Relaxed structures from a DFT study of interstitial H in amorphous In-Zn oxide (In:Zn = 1:2)

They can include metastable forms and reference structures, such as a clean host or a free molecule. Learned potentials proposed many of the starting structures, and made any amorphous part.

A periodic cell (HIn24O84Zn48, charge +1), relaxed in r2SCAN:
157
Lattice="12.4378 0 0 0 12.4378 0 0 0 12.4378" pbc="T T T"
O 12.376 1.949 0.109
Zn 5.22 7.189 0.089
In 12.371 12.212 0.074
O 2.098 0.197 0.215
In 11.393 8.422 0.212
O 10.177 12.098 0.334
O 7.106 0.382 0.407
In 2.18 2.43 0.356
O 4.459 10.704 0.913
Zn 8.547 1.534 0.995
O 7.579 9.926 0.952
Zn 10.36 5.472 1.116
Zn 6.292 11.338 1.369
O 8.576 4.708 1.46
O 9.845 7.446 1.522
Zn 5.863 3.205 1.589
O 3.795 3.139 1.693
O 1.685 6.034 1.659
Zn 2.883 11.681 1.667
Zn 1.74 8.039 1.768
Zn 11.73 2.45 1.88
O 4.516 7.487 1.936
In 3.722 5.394 2.02
Zn 7.283 5.923 2.084
O 12.286 8.481 2.088
O 12.265 11.94 2.246
Zn 4.03 9.328 2.296
Zn 10.243 12.063 2.313
O 10.056 1.617 2.41
O 11.258 4.34 2.358
O 7.44 2.417 2.473
O 1.19 2.567 2.541
O 5.713 4.947 2.513
In 8.541 8.966 2.505
O 2.179 9.941 2.456
Zn 0.307 10.193 2.98
In 9.172 3.526 3.142
Zn 11.061 7.441 3.198
O 7.238 7.486 3.158
O 6.077 12.054 3.182
O 3.044 0.355 3.316
Zn 1.037 0.655 3.253
In 0.744 4.848 3.268
O 9.162 10.842 3.353
In 3.233 2.567 3.677
Zn 6.485 1.462 3.826
Zn 5.43 7.71 3.78
O 2.813 4.715 3.865
O 4.756 9.55 4.096
Zn 4.485 11.661 4.136
O 12.175 6.418 4.337
O 9.596 8.054 4.258
Zn 7.321 11.284 4.438
O 5.226 2.793 4.456
Zn 6.05 4.604 4.455
O 8.093 4.906 4.461
O 11.889 9.73 4.687
O 2.45 7.658 4.831
Zn 8.198 6.878 4.905
Zn 9.447 0.961 5.036
O 9.988 2.772 4.991
O 0.489 0.677 5.075
O 5.228 6.346 5.119
Zn 0.604 8.157 5.09
O 7.579 0.653 5.236
O 0.389 3.979 5.249
Zn 11.866 2.26 5.341
Zn 3.278 5.969 5.341
In 9.808 9.883 5.261
O 7.636 9.773 5.48
In 3.331 9.399 5.626
O 2.88 2.087 5.778
Zn 12.251 11.422 5.766
O 1.656 10.624 5.945
O 10.245 11.925 5.906
Zn 2.415 0.16 5.982
O 4.199 11.479 6.016
Zn 8.469 3.913 6.103
In 11.828 5.549 6.295
Zn 4.704 2.909 6.384
O 6.396 4.233 6.719
O 7.774 7.119 6.817
In 1.719 3.47 6.891
O 3.462 4.7 6.866
Zn 6.022 6.173 6.898
O 0.035 7.486 6.856
Zn 7.289 0.974 7.132
O 10.018 4.877 7.108
O 12.156 2.339 7.317
In 7.42 9.263 7.448
O 9.751 9.536 7.393
O 8.459 2.566 7.539
O 5.452 1.506 7.575
O 2.797 8.611 7.56
O 12.146 11.526 7.846
O 0.762 5.108 7.982
Zn 11.265 8.451 7.96
O 7.808 11.698 8.014
In 9.988 11.697 8.033
In 4.66 11.975 8.018
O 2.436 12.292 8.045
In 1.595 10.344 8.082
In 10.414 3.052 8.226
Zn 8.888 6.156 8.168
Zn 1.447 7.025 8.153
O 5.46 9.961 8.36
In 0.544 0.9 8.614
O 5.297 6.727 8.622
In 6.663 3.401 8.654
Zn 3.826 5.348 8.701
O 1.917 2.551 8.88
H 7.569 11.694 9.007
O 10.271 7.164 9.091
O 10.412 1.119 9.194
In 4.071 8.393 9.188
O 0.273 9.114 9.175
O 7.594 8.472 9.428
O 4.731 3.817 9.473
O 7.795 5.038 9.541
Zn 3.643 2.111 9.607
Zn 0.917 4.069 9.706
O 2.64 6.673 9.671
Zn 9.473 8.845 9.767
O 7.135 1.801 9.883
O 11.345 3.991 9.924
O 9.959 10.769 9.936
O 4.351 0.187 10.011
Zn 6.745 6.727 9.959
Zn 11.86 10.726 10.104
O 2.787 10.051 10.179
Zn 8.897 1.395 10.299
Zn 6.353 9.837 10.253
Zn 11.141 5.978 10.365
O 0.634 12.299 10.414
O 7.185 11.47 10.551
Zn 2.619 12.018 10.775
Zn 1.228 8.859 10.902
O 5.136 8.543 11.058
In 5.863 1.037 11.321
Zn 11.163 2.854 11.444
O 0.014 7.029 11.423
Zn 4.674 4.019 11.469
O 1.563 4.116 11.518
O 3.917 2.186 11.568
In 8.088 4.394 11.708
O 9.786 5.72 11.734
O 9.573 8.898 11.726
O 9.288 2.571 11.843
In 1.99 6.141 11.813
Zn 3.732 9.621 11.938
O 12.412 10.114 11.941
In 8.726 10.943 11.864
O 6.983 6.444 11.988
O 6.366 3.308 12.15
Zn 8.631 7.341 12.231
O 4.033 5.618 12.297
O 2.404 8.214 12.344

A periodic cell (HIn24O84Zn48, charge +1), relaxed in HSE06:
157
Lattice="12.4378 0 0 0 12.4378 0 0 0 12.4378" pbc="T T T"
O 12.361 1.944 0.074
Zn 5.23 7.193 0.085
In 12.386 12.207 0.077
O 2.098 0.213 0.221
In 11.42 8.409 0.204
In 2.162 2.444 0.347
O 10.211 12.059 0.32
O 6.942 0.493 0.445
O 4.462 10.694 0.923
Zn 8.46 1.57 0.98
O 7.64 9.97 0.966
Zn 10.35 5.467 1.132
Zn 6.3 11.355 1.348
O 8.575 4.691 1.466
O 9.854 7.446 1.528
Zn 5.85 3.218 1.591
O 3.772 3.144 1.684
O 1.682 6.029 1.665
Zn 2.892 11.684 1.665
Zn 11.72 2.469 1.835
Zn 1.739 8.037 1.761
O 4.51 7.489 1.935
In 3.712 5.397 2.011
O 12.283 8.482 2.078
Zn 7.308 5.883 2.173
O 12.27 11.947 2.242
O 10.027 1.639 2.327
Zn 4.031 9.333 2.309
Zn 10.24 12.088 2.295
O 11.264 4.341 2.368
O 2.178 9.937 2.448
O 7.419 2.441 2.506
O 1.177 2.564 2.528
O 5.693 4.954 2.523
In 8.556 8.976 2.511
Zn 0.306 10.194 2.97
In 9.178 3.498 3.14
O 7.249 7.503 3.157
Zn 11.072 7.455 3.212
O 6.088 12.033 3.196
O 3.046 0.359 3.319
Zn 1.037 0.664 3.251
In 0.736 4.851 3.275
O 9.179 10.848 3.364
In 3.224 2.572 3.664
Zn 6.478 1.446 3.836
O 2.799 4.712 3.849
Zn 5.431 7.701 3.767
O 4.746 9.537 4.111
Zn 4.492 11.652 4.141
O 9.597 8.073 4.252
O 5.206 2.783 4.449
O 8.103 4.905 4.443
O 12.166 6.405 4.35
Zn 7.349 11.292 4.446
Zn 6.044 4.589 4.464
O 11.89 9.723 4.684
Zn 8.207 6.89 4.907
O 2.451 7.661 4.852
O 9.994 2.739 4.971
O 0.489 0.666 5.075
Zn 9.413 0.957 5.138
O 5.235 6.343 5.114
Zn 0.605 8.147 5.106
O 7.552 0.654 5.273
O 0.394 3.98 5.267
Zn 3.288 5.964 5.322
In 9.818 9.887 5.264
Zn 11.88 2.258 5.361
O 7.655 9.785 5.504
In 3.326 9.398 5.626
O 2.855 2.101 5.762
Zn 12.254 11.415 5.772
O 10.25 11.913 5.938
Zn 2.414 0.16 5.964
O 1.65 10.602 5.951
O 4.18 11.473 6.019
Zn 8.486 3.915 6.095
In 11.842 5.536 6.313
Zn 4.687 2.897 6.372
O 6.401 4.235 6.713
O 7.787 7.118 6.818
In 1.724 3.48 6.895
O 3.456 4.704 6.861
Zn 6.033 6.181 6.889
O 0.046 7.462 6.863
O 10.039 4.851 7.105
Zn 7.26 0.978 7.178
O 12.137 2.316 7.341
O 9.772 9.523 7.384
O 8.45 2.574 7.541
In 7.446 9.267 7.452
O 5.407 1.491 7.563
O 2.839 8.638 7.568
O 12.162 11.522 7.863
O 0.771 5.099 7.993
Zn 11.284 8.442 7.959
O 7.843 11.711 8.039
In 4.638 11.976 8.019
O 2.435 12.28 8.037
In 1.611 10.337 8.07
In 10.009 11.677 8.054
In 10.398 3.018 8.241
Zn 8.909 6.141 8.155
Zn 1.449 7.034 8.175
O 5.483 10.001 8.379
In 0.575 0.887 8.598
In 6.662 3.442 8.649
O 5.303 6.755 8.608
Zn 3.831 5.379 8.683
O 1.917 2.543 8.858
H 7.62 11.688 9.026
O 10.294 7.14 9.082
O 10.337 1.102 9.218
In 4.097 8.418 9.195
O 0.311 9.099 9.159
O 7.604 8.497 9.415
O 4.731 3.846 9.457
O 7.794 5.051 9.532
Zn 3.661 2.133 9.562
Zn 0.898 4.033 9.713
O 2.657 6.702 9.673
Zn 9.487 8.806 9.758
O 7.039 1.819 9.855
O 11.332 3.951 9.923
Zn 6.75 6.754 9.947
O 10.015 10.71 9.923
O 4.347 0.204 10.01
Zn 11.909 10.723 10.091
Zn 6.387 9.893 10.248
O 2.8 10.065 10.19
Zn 8.774 1.312 10.284
Zn 11.131 5.947 10.376
O 0.638 12.319 10.412
O 7.313 11.485 10.588
Zn 2.62 12.031 10.775
Zn 1.252 8.866 10.898
O 5.163 8.578 11.052
In 5.787 1.136 11.338
Zn 11.079 2.748 11.396
Zn 4.642 4.053 11.449
O 0.012 7.008 11.429
O 3.877 2.222 11.54
O 1.58 4.128 11.512
In 8.07 4.402 11.703
O 9.78 5.684 11.742
O 9.606 8.846 11.717
O 9.206 2.543 11.796
In 1.986 6.144 11.814
Zn 3.741 9.611 11.943
O 12.426 10.107 11.937
In 8.826 10.866 11.85
O 6.986 6.459 11.956
O 6.337 3.36 12.147
O 4.021 5.641 12.303
Zn 8.65 7.306 12.257
O 2.406 8.205 12.34

A periodic cell (HIn24O84Zn48, charge +1), relaxed in r2SCAN:
157
Lattice="12.4378 0 0 0 12.4378 0 0 0 12.4378" pbc="T T T"
O 12.412 2.022 0.143
Zn 4.285 7.638 0.1
In 12.415 12.262 0.239
O 2.108 0.214 0.278
In 11.503 8.286 0.256
O 10.206 12.213 0.559
O 5.497 0.797 0.771
O 4.547 10.666 0.842
Zn 8.949 1.431 1.001
O 7.67 10.071 1.067
Zn 10.306 5.428 1.192
Zn 3.746 0.057 1.313
Zn 6.373 11.495 1.31
Zn 5.854 2.811 1.393
O 3.643 3.028 1.432
O 8.496 4.651 1.441
H 1.942 10.286 1.492
O 1.607 5.803 1.613
O 9.855 7.44 1.563
Zn 7.065 5.929 1.737
In 3.675 5.226 1.908
Zn 1.826 7.777 1.894
Zn 11.864 2.518 1.956
O 4.086 7.505 2.078
O 12.355 8.337 2.164
O 7.567 2.14 2.294
O 5.674 4.712 2.256
Zn 4.03 9.529 2.288
O 11.213 4.359 2.45
O 2.09 9.883 2.361
O 12.325 11.869 2.38
O 10.248 1.645 2.489
In 8.49 8.922 2.601
Zn 10.347 12.117 2.625
O 1.158 2.545 2.825
O 7.101 7.413 3.01
Zn 0.189 10.075 3.049
In 9.133 3.465 3.118
O 3.178 0.387 3.189
O 6.188 11.979 3.205
Zn 1.171 0.554 3.327
In 0.742 4.786 3.332
Zn 11.044 7.348 3.264
O 9.256 10.77 3.44
In 3.234 2.549 3.593
Zn 5.31 7.736 3.74
Zn 6.564 1.411 3.804
O 2.874 4.697 3.849
O 4.673 9.585 4.113
Zn 4.537 11.681 4.116
Zn 6.012 4.607 4.217
O 5.259 2.769 4.343
O 9.541 7.956 4.295
O 7.999 4.85 4.419
O 12.258 6.434 4.404
Zn 7.412 11.301 4.529
O 11.907 9.702 4.811
Zn 8.063 6.812 4.86
O 9.906 2.762 4.978
O 2.537 7.745 4.986
O 5.29 6.3 5.057
O 0.515 0.654 5.156
Zn 0.673 8.146 5.242
Zn 11.773 2.207 5.348
O 0.293 3.955 5.27
Zn 3.315 5.998 5.307
In 9.817 9.797 5.346
O 7.355 0.618 5.428
O 7.644 9.664 5.403
Zn 9.202 1.116 5.617
O 2.902 2.125 5.732
In 3.479 9.461 5.884
Zn 12.227 11.428 5.856
O 4.145 11.665 5.968
O 10.161 11.926 5.99
Zn 2.389 0.222 6.083
Zn 8.402 3.894 6.06
O 1.695 10.668 6.101
Zn 4.73 2.912 6.288
In 11.732 5.538 6.313
In 1.694 3.509 6.777
O 6.346 4.177 6.768
O 7.706 7.105 6.844
O 3.456 4.742 6.855
Zn 5.977 6.126 6.915
O 12.361 7.482 6.937
O 9.912 4.87 7.078
O 8.424 2.364 7.334
O 11.885 2.37 7.331
Zn 7.067 0.855 7.433
In 7.26 9.246 7.375
O 9.744 9.502 7.479
O 5.104 1.513 7.74
O 2.58 8.575 7.699
O 5.101 9.662 7.67
O 0.724 5.114 7.918
O 12.09 11.533 7.927
O 7.632 11.492 8.043
In 4.614 11.808 8.007
Zn 11.267 8.447 8.133
In 9.845 11.644 8.082
Zn 8.789 6.101 8.183
Zn 1.391 6.994 8.184
In 1.516 10.38 8.207
In 10.157 3.082 8.338
O 2.519 12.283 8.33
In 0.251 0.985 8.653
O 1.802 2.52 8.672
In 6.68 3.42 8.676
Zn 3.825 5.398 8.674
O 5.389 6.733 8.717
Zn 3.673 2.211 9.067
O 10.128 7.142 9.142
In 4.038 8.372 9.143
O 10.273 1.084 9.228
O 0.23 9.167 9.391
O 4.735 3.879 9.491
O 8.221 4.6 9.457
O 7.425 8.975 9.515
O 7.052 1.628 9.627
Zn 0.849 4.03 9.557
O 2.625 6.618 9.673
Zn 9.356 8.836 9.749
O 11.331 3.933 9.928
Zn 7.068 10.954 9.86
O 9.882 10.767 10.038
O 5.231 11.648 10.065
O 2.768 10.25 10.24
Zn 11.799 10.764 10.221
Zn 11.044 5.905 10.339
Zn 6.497 7.371 10.329
Zn 8.751 1.079 10.425
O 0.448 12.422 10.5
Zn 2.472 12.258 10.616
O 3.609 1.474 10.874
O 5.011 8.525 11.015
Zn 1.395 9.124 11.091
In 5.75 1.093 11.171
O 1.69 4.038 11.276
Zn 4.866 4.389 11.342
Zn 11.121 2.778 11.43
O 12.352 6.865 11.427
Zn 4.432 10.379 11.384
O 7.657 12.119 11.371
In 8.123 4.323 11.653
In 1.84 6.063 11.731
O 9.673 8.765 11.719
O 9.248 2.459 11.806
O 9.822 5.604 11.791
O 6.285 3.249 11.916
O 7.048 6.36 11.938
O 12.361 10.153 12.099
In 9.073 10.757 12.1
O 3.942 5.7 12.264
Zn 8.713 7.221 12.261
In 2.207 2.371 12.429
O 2.303 8.067 12.395

A periodic cell (HIn24O84Zn48, charge +1), relaxed in HSE06:
157
Lattice="12.4378 0 0 0 12.4378 0 0 0 12.4378" pbc="T T T"
O 12.395 2.022 0.137
Zn 4.275 7.602 0.074
In 11.505 8.298 0.242
In 12.406 12.27 0.232
O 2.095 0.242 0.294
O 10.204 12.219 0.545
O 5.509 0.801 0.765
O 4.546 10.672 0.837
Zn 8.952 1.467 0.994
O 7.698 10.096 1.076
Zn 10.279 5.447 1.219
Zn 3.751 0.071 1.311
Zn 6.362 11.487 1.336
Zn 5.869 2.821 1.4
O 3.602 3.023 1.434
O 8.484 4.656 1.468
H 1.935 10.288 1.482
O 1.598 5.794 1.622
O 9.864 7.46 1.566
Zn 7.033 5.944 1.716
Zn 11.857 2.537 1.945
In 3.653 5.213 1.903
Zn 1.814 7.767 1.87
O 4.089 7.5 2.059
O 12.351 8.341 2.143
O 7.573 2.152 2.313
O 5.649 4.72 2.252
Zn 4.015 9.513 2.27
O 2.083 9.882 2.344
O 12.32 11.866 2.36
O 10.24 1.653 2.483
O 11.208 4.366 2.46
In 8.496 8.931 2.598
Zn 10.343 12.117 2.602
O 1.127 2.546 2.87
O 7.109 7.428 3.006
Zn 0.186 10.073 3.034
In 9.14 3.464 3.135
O 3.181 0.397 3.187
O 6.183 11.98 3.229
Zn 1.174 0.545 3.303
In 0.729 4.791 3.345
Zn 11.056 7.383 3.28
O 9.254 10.774 3.445
In 3.216 2.554 3.596
Zn 5.309 7.733 3.724
Zn 6.563 1.412 3.812
O 2.858 4.694 3.838
O 4.65 9.576 4.103
Zn 4.524 11.666 4.117
Zn 6.018 4.601 4.205
O 5.245 2.767 4.328
O 9.532 7.976 4.287
O 8.009 4.832 4.437
O 12.242 6.427 4.419
Zn 7.428 11.322 4.545
Zn 8.062 6.814 4.846
O 11.893 9.689 4.791
O 9.936 2.744 4.988
O 5.299 6.295 5.043
O 2.535 7.74 5.005
O 0.542 0.614 5.144
Zn 11.831 2.2 5.326
O 0.309 3.967 5.293
Zn 3.326 5.993 5.291
Zn 0.672 8.15 5.263
In 9.812 9.801 5.348
O 7.376 0.646 5.439
O 7.654 9.688 5.43
Zn 9.225 1.099 5.598
O 2.904 2.134 5.729
In 3.467 9.45 5.873
Zn 12.229 11.404 5.86
O 4.112 11.633 5.969
O 10.175 11.916 5.999
Zn 2.384 0.211 6.061
Zn 8.421 3.896 6.08
O 1.674 10.603 6.106
Zn 4.75 2.874 6.28
In 11.746 5.537 6.329
In 1.724 3.525 6.78
O 6.333 4.154 6.781
O 7.71 7.103 6.835
O 3.448 4.768 6.856
Zn 5.99 6.111 6.901
O 12.373 7.467 6.952
O 9.944 4.851 7.117
O 11.959 2.296 7.318
O 8.431 2.414 7.388
In 7.268 9.242 7.378
Zn 7.083 0.882 7.455
O 9.763 9.504 7.472
O 5.094 1.46 7.729
O 2.609 8.574 7.712
O 5.117 9.673 7.677
O 0.725 5.1 7.921
O 12.101 11.513 7.939
O 7.66 11.511 8.04
In 4.59 11.794 8.002
Zn 11.275 8.444 8.136
In 9.861 11.637 8.087
Zn 8.798 6.109 8.196
Zn 1.405 6.983 8.193
In 1.524 10.353 8.202
In 10.252 3.007 8.271
O 2.481 12.275 8.284
In 0.383 0.931 8.612
O 1.837 2.53 8.666
In 6.694 3.472 8.702
Zn 3.83 5.395 8.675
O 5.388 6.729 8.702
Zn 3.703 2.202 9.071
In 4.07 8.357 9.121
O 10.248 1.068 9.213
O 10.136 7.155 9.152
O 0.245 9.168 9.394
O 4.731 3.874 9.49
O 8.039 4.791 9.537
O 7.425 8.966 9.503
O 7.016 1.672 9.637
Zn 0.836 4.003 9.552
O 2.629 6.613 9.679
Zn 9.352 8.842 9.758
Zn 7.064 10.963 9.829
O 11.306 3.914 9.9
O 9.894 10.762 10.037
O 5.227 11.653 10.051
Zn 11.812 10.776 10.208
Zn 6.503 7.34 10.324
O 2.768 10.289 10.252
Zn 8.726 1.102 10.4
Zn 11.021 5.894 10.352
O 0.455 0.004 10.498
Zn 2.468 12.254 10.669
O 3.611 1.468 10.881
O 5.001 8.509 10.994
Zn 1.412 9.147 11.094
In 5.748 1.084 11.173
O 1.662 4.035 11.282
Zn 4.845 4.361 11.343
O 7.658 12.119 11.341
Zn 11.1 2.752 11.402
Zn 4.452 10.364 11.373
O 12.333 6.844 11.453
In 8.1 4.351 11.678
In 1.824 6.056 11.723
O 9.677 8.788 11.731
O 9.224 2.479 11.79
O 9.804 5.598 11.806
O 6.283 3.263 11.933
O 7.038 6.409 12.003
O 12.368 10.162 12.094
In 9.07 10.777 12.085
O 3.913 5.672 12.263
Zn 8.729 7.235 12.271
In 2.191 2.379 12.42
O 2.295 8.049 12.379

A periodic cell (HIn24O84Zn48, charge +1), relaxed in r2SCAN:
157
Lattice="12.4378 0 0 0 12.4378 0 0 0 12.4378" pbc="T T T"
O 12.28 2.024 0.023
Zn 5.054 7.326 0.031
In 12.38 12.244 0.136
O 2.03 0.324 0.28
In 11.696 8.331 0.338
In 1.994 2.461 0.37
O 10.298 12.093 0.426
O 6.486 0.827 0.65
O 4.495 10.737 0.67
Zn 8.326 1.543 0.995
O 7.65 10.053 0.99
Zn 10.295 5.526 1.197
Zn 5.835 2.965 1.384
Zn 3.358 9.147 1.417
Zn 6.277 11.438 1.366
O 3.735 3.08 1.466
O 8.501 4.705 1.473
Zn 3.157 11.9 1.539
O 10.051 7.532 1.608
O 1.632 5.907 1.707
Zn 11.602 2.481 1.798
Zn 7.111 5.995 1.811
In 3.701 5.31 1.916
O 4.343 7.497 1.928
O 9.926 1.656 2.222
O 0.195 8.514 2.237
O 5.679 4.833 2.313
O 12.308 11.976 2.316
O 11.163 4.33 2.387
Zn 10.28 12.156 2.419
O 1.078 2.612 2.5
O 7.339 2.429 2.576
In 8.526 8.995 2.558
O 2.614 10.346 2.778
Zn 1.705 7.464 2.915
Zn 0.618 10.284 2.992
In 9.107 3.494 3.148
O 7.223 7.45 3.074
O 3.079 0.575 3.193
Zn 1.097 0.7 3.247
O 5.945 11.964 3.241
In 0.654 4.702 3.277
Zn 11.191 7.663 3.351
O 9.134 10.918 3.369
In 3.283 2.624 3.635
Zn 5.332 7.622 3.578
O 2.808 4.701 3.811
Zn 6.359 1.403 3.878
Zn 4.188 11.403 3.876
Zn 6.089 4.599 4.221
O 12.322 6.458 4.311
O 9.582 8.101 4.29
O 5.034 9.36 4.42
O 5.216 2.867 4.476
O 8.057 4.885 4.509
Zn 7.381 11.464 4.465
O 11.861 9.846 4.591
O 2.484 7.713 4.711
Zn 8.171 6.861 4.829
H 5.921 9.548 4.83
O 10.038 2.723 4.888
O 5.25 6.267 5.013
O 0.616 0.629 5.122
In 9.804 9.987 5.232
Zn 11.839 2.17 5.319
O 0.313 3.962 5.266
Zn 3.301 5.947 5.279
O 7.542 9.765 5.302
Zn 0.698 8.501 5.406
O 7.319 0.705 5.453
Zn 9.171 1.181 5.598
O 2.873 2.232 5.761
Zn 12.263 11.429 5.806
O 3.964 11.543 5.813
In 3.518 9.355 5.888
Zn 2.442 0.343 6.003
O 1.556 10.237 6.048
O 10.209 12.022 5.96
Zn 8.394 3.93 6.152
In 11.798 5.598 6.263
Zn 4.715 2.98 6.386
Zn 5.991 6.155 6.825
O 7.741 7.128 6.777
In 1.652 3.528 6.888
O 6.399 4.183 6.888
O 3.41 4.782 6.855
O 12.4 7.511 6.899
O 9.98 4.888 7.124
O 12.104 2.293 7.279
O 8.626 2.372 7.304
In 7.387 9.264 7.291
O 9.751 9.525 7.318
Zn 7.109 1.006 7.524
O 2.685 8.444 7.641
O 5.175 9.673 7.613
O 5.072 1.434 7.687
O 12.139 11.481 7.865
O 7.721 11.552 7.934
In 4.623 11.776 7.856
O 0.688 5.124 8.018
Zn 11.249 8.506 8.038
In 9.907 11.665 8.049
O 2.474 12.286 8.049
Zn 8.851 6.196 8.145
In 10.41 3.036 8.227
In 1.582 10.326 8.162
Zn 1.315 7.04 8.319
In 0.444 0.891 8.627
O 5.332 6.687 8.589
Zn 3.725 5.443 8.672
O 1.84 2.534 8.809
In 6.556 3.723 8.902
Zn 3.712 2.083 9.068
O 10.241 7.151 9.112
In 4.117 8.354 9.121
O 10.405 1.115 9.244
O 0.338 9.054 9.32
O 7.541 8.874 9.4
O 7.09 1.836 9.538
O 4.543 3.867 9.46
O 7.716 5.307 9.654
O 2.611 6.672 9.749
Zn 7.106 10.844 9.668
Zn 0.923 4.031 9.753
Zn 9.444 8.78 9.806
O 10.003 10.681 9.926
O 5.322 11.623 9.909
O 11.351 3.949 9.954
Zn 6.662 7.134 10.064
O 2.867 10.316 10.098
Zn 11.887 10.671 10.167
Zn 8.794 1.161 10.319
Zn 11.068 5.925 10.406
O 0.597 12.305 10.438
Zn 2.586 12.288 10.774
O 3.818 1.385 10.892
O 5.193 8.471 10.909
O 7.798 12.065 11.003
In 5.907 1.005 11.11
Zn 1.55 9.227 11.064
Zn 4.603 10.33 11.237
Zn 10.902 2.737 11.383
Zn 4.335 4.037 11.381
O 1.949 4.071 11.422
O 12.387 6.771 11.577
O 9.034 2.539 11.777
In 7.974 4.458 11.764
O 9.72 5.686 11.779
O 9.804 8.799 11.752
O 6.139 3.377 11.879
In 1.966 6.245 11.862
O 0.039 10.136 12.03
In 9.054 10.764 12
O 6.987 6.606 12.211
O 4.003 5.692 12.273
Zn 8.739 7.358 12.315
O 2.429 8.257 12.408

A periodic cell (HIn24O84Zn48, charge +1), relaxed in HSE06:
157
Lattice="12.4378 0 0 0 12.4378 0 0 0 12.4378" pbc="T T T"
O 12.267 2.005 0.002
Zn 5.024 7.33 0.022
In 12.4 12.241 0.148
O 2.033 0.361 0.283
In 11.685 8.353 0.344
In 1.947 2.489 0.403
O 10.33 12.055 0.425
O 6.484 0.819 0.616
O 4.49 10.747 0.656
Zn 8.304 1.581 0.968
O 7.662 10.067 1.002
Zn 10.27 5.546 1.22
Zn 5.824 3.003 1.365
Zn 3.358 9.153 1.429
Zn 6.265 11.443 1.366
O 3.71 3.094 1.465
O 8.488 4.715 1.486
Zn 3.159 11.92 1.53
O 10.046 7.565 1.607
Zn 11.54 2.504 1.724
O 1.618 5.89 1.715
Zn 7.084 6.005 1.785
In 3.683 5.321 1.914
O 4.336 7.497 1.938
O 9.892 1.647 2.211
O 0.193 8.518 2.233
O 5.655 4.85 2.311
O 12.319 11.977 2.317
O 11.141 4.326 2.385
Zn 10.283 12.154 2.41
O 1.039 2.618 2.48
O 7.315 2.444 2.559
In 8.518 8.996 2.56
O 2.622 10.37 2.775
Zn 1.643 7.414 2.964
Zn 0.623 10.284 2.983
In 9.091 3.48 3.144
O 7.226 7.453 3.067
O 3.079 0.6 3.189
Zn 1.093 0.722 3.243
O 5.942 11.959 3.249
In 0.635 4.668 3.263
Zn 11.192 7.674 3.355
O 9.139 10.901 3.373
In 3.298 2.633 3.636
Zn 5.335 7.619 3.583
O 2.794 4.691 3.802
Zn 6.37 1.403 3.873
Zn 4.178 11.419 3.883
Zn 6.095 4.59 4.203
O 12.323 6.434 4.283
O 9.574 8.092 4.281
O 5.217 2.863 4.478
O 8.057 4.856 4.521
O 5.028 9.339 4.457
Zn 7.38 11.463 4.476
O 11.864 9.835 4.597
O 2.47 7.713 4.736
Zn 8.172 6.838 4.816
O 10.026 2.708 4.873
H 5.908 9.539 4.86
O 5.257 6.25 5.016
O 0.609 0.63 5.116
In 9.803 9.962 5.217
Zn 11.835 2.179 5.329
O 0.323 3.958 5.264
Zn 3.313 5.929 5.269
O 7.546 9.767 5.321
O 7.335 0.716 5.446
Zn 0.7 8.521 5.434
Zn 9.191 1.166 5.624
O 2.873 2.232 5.753
Zn 12.26 11.435 5.806
O 3.941 11.525 5.821
In 3.498 9.361 5.891
Zn 2.431 0.349 6.01
O 10.209 11.988 5.96
O 1.539 10.243 6.084
Zn 8.423 3.895 6.166
In 11.824 5.59 6.245
Zn 4.729 2.966 6.389
Zn 6.01 6.11 6.823
O 7.743 7.112 6.773
In 1.665 3.519 6.88
O 6.437 4.144 6.933
O 3.426 4.762 6.852
O 12.403 7.49 6.892
O 10.005 4.901 7.111
O 8.706 2.332 7.332
O 12.099 2.286 7.286
In 7.374 9.224 7.281
O 9.766 9.485 7.297
Zn 7.118 1.019 7.52
O 2.693 8.468 7.65
O 5.183 9.678 7.615
O 5.068 1.4 7.675
O 12.115 11.52 7.881
O 7.768 11.569 7.93
In 4.599 11.764 7.861
O 0.718 5.115 7.975
In 9.912 11.561 8.009
Zn 8.869 6.198 8.146
Zn 11.264 8.47 8.052
O 2.465 12.284 8.051
In 10.452 3.093 8.241
In 1.577 10.344 8.183
Zn 1.34 7.028 8.291
O 5.337 6.677 8.579
In 0.426 0.908 8.653
Zn 3.732 5.433 8.669
O 1.835 2.533 8.8
In 6.543 3.742 8.955
Zn 3.713 2.078 9.061
O 10.236 7.163 9.135
In 4.131 8.34 9.1
O 0.33 9.083 9.311
O 7.543 8.871 9.377
O 10.518 1.314 9.469
O 7.065 1.841 9.53
O 4.536 3.861 9.472
Zn 7.113 10.845 9.635
O 7.727 5.304 9.665
O 2.61 6.663 9.736
Zn 0.931 4.035 9.751
Zn 9.436 8.793 9.816
O 10.008 10.701 9.911
O 5.33 11.602 9.892
O 11.379 4.012 9.955
Zn 6.655 7.128 10.073
O 2.859 10.331 10.1
Zn 11.888 10.679 10.187
Zn 8.76 1.176 10.301
Zn 11.068 5.937 10.446
O 0.6 12.307 10.444
Zn 2.58 12.3 10.779
O 3.847 1.357 10.862
O 5.181 8.462 10.883
O 7.807 12.054 10.981
In 5.906 0.97 11.09
Zn 1.559 9.223 11.067
Zn 10.922 2.546 11.195
Zn 4.591 10.314 11.226
Zn 4.324 4.032 11.398
O 1.946 4.073 11.437
O 12.399 6.814 11.591
O 9.034 2.552 11.772
In 8.011 4.455 11.774
O 9.704 5.726 11.803
O 9.797 8.835 11.755
O 6.155 3.42 11.874
In 1.962 6.254 11.866
O 0.057 10.134 12.037
In 9.044 10.783 12.011
O 6.977 6.641 12.213
O 3.982 5.693 12.28
Zn 8.735 7.385 12.321
O 2.468 8.253 12.393
